Relaxed structures from a DFT study of the aqueous cleavage of the Ge-Cl bond of Ge(OH)3-Cl by HF; 3 further explicit waters

They can include metastable forms and fragments. Learned potentials proposed many of the starting structures.

The reactants' complex (1 Cl, 1 F, 1 Ge, 10 H and 6 O atoms, singlet), relaxed in B3LYP-D4 in a continuum of water:
19
pbc="F F F"
O 0.667 -1.967 -1.018
Ge 1.074 -0.351 -1.657
O -0.465 0.439 -1.975
O 2.21 0.533 -0.64
Cl 2.058 -0.578 -3.57
F 1.627 0.336 1.94
O -1.458 -1.908 0.765
O -0.731 0.391 1.898
O -1.239 2.223 -0.059
H 1.448 -2.48 -0.751
H -0.718 1.103 -1.283
H 2.008 0.447 0.328
H 0.534 0.358 1.937
H -0.707 -2.043 0.143
H -1.436 -2.669 1.365
H -0.976 1.084 1.233
H -1.043 -0.479 1.511
H -2.153 2.533 -0.166
H -0.699 3.028 -0.002

The products' complex (1 Cl, 1 F, 1 Ge, 10 H and 6 O atoms, singlet), relaxed in B3LYP-D4 in a continuum of water:
19
pbc="F F F"
O 0.434 1.754 1.2
Ge -0.149 0.309 1.999
O -1.799 -0.193 1.68
O 1.08 -0.959 1.798
Cl -2.242 -2.024 -0.741
F -0.156 0.737 3.705
O -0.551 2.017 -1.342
O 2.076 -1.057 -0.756
O -0.052 -0.472 -1.981
H 0.06 1.873 0.291
H -1.901 -0.793 0.89
H 0.807 -1.821 2.158
H -0.248 0.5 -1.775
H -0.099 2.679 -1.892
H -1.495 2.244 -1.385
H 1.803 -1.099 0.192
H 2.402 -1.943 -0.979
H 0.836 -0.731 -1.492
H -0.806 -1.021 -1.569

An intermediate (1 Cl, 1 F, 1 Ge, 10 H and 6 O atoms, singlet), relaxed in B3LYP-D4 in a continuum of water:
19
pbc="F F F"
O -3.25 0.117 -0.308
Ge -1.507 0.505 -0.437
O -0.713 1.699 0.661
O -0.442 -0.387 -1.606
Cl -1.933 2.19 -2.062
F -1.165 -0.805 0.812
O 0.86 -2.584 1.041
O 1.995 1.244 0.839
O 1.896 -0.877 -0.568
H -3.768 0.69 -0.897
H -0.797 2.597 0.301
H -0.422 0.061 -2.468
H 1.232 -2.608 1.937
H 0.047 -2.034 1.106
H 1.624 -1.618 0.088
H 1.028 1.456 0.869
H 2.256 1.08 1.759
H 2.021 -0.029 0.014
H 1.039 -0.698 -1.084

An intermediate (1 Cl, 1 F, 1 Ge, 10 H and 6 O atoms, singlet), relaxed in B3LYP-D4 in a continuum of water:
19
pbc="F F F"
O -2.38 0.839 -0.282
Ge -1.265 0.456 1.06
O -0.71 -1.082 -0.051
O 0.453 0.994 1.089
Cl -1.884 -0.946 2.628
F -1.807 1.915 2.047
O 1.598 1.555 -1.373
O 0.114 -0.449 -2.427
O 1.206 -2.536 1.025
H -2.885 1.641 -0.071
H 0.033 -1.635 0.346
H 0.54 1.783 1.651
H 1.997 -2.563 0.462
H 1.259 1.378 -0.464
H 2.548 1.366 -1.332
H -0.59 -0.078 -2.981
H -0.426 -0.837 -0.999
H 0.692 0.321 -2.18
H 1.508 -2.124 1.851

An intermediate (1 Cl, 1 F, 1 Ge, 10 H and 6 O atoms, singlet), relaxed in B3LYP-D4 in a continuum of water:
19
pbc="F F F"
O -2.394 0.834 -0.288
Ge -1.296 0.465 1.072
O -0.713 -1.075 -0.023
O 0.419 1.011 1.126
Cl -1.933 -0.931 2.638
F -1.86 1.927 2.042
O 1.619 1.531 -1.319
O 0.114 -0.443 -2.4
O 1.254 -2.431 1.078
H -2.909 1.633 -0.088
H 0.045 -1.603 0.378
H 0.495 1.802 1.686
H 1.715 -3.015 0.454
H 1.26 1.368 -0.415
H 2.562 1.313 -1.262
H -0.585 -0.057 -2.951
H -0.433 -0.83 -0.972
H 0.7 0.316 -2.143
H 1.936 -1.814 1.388
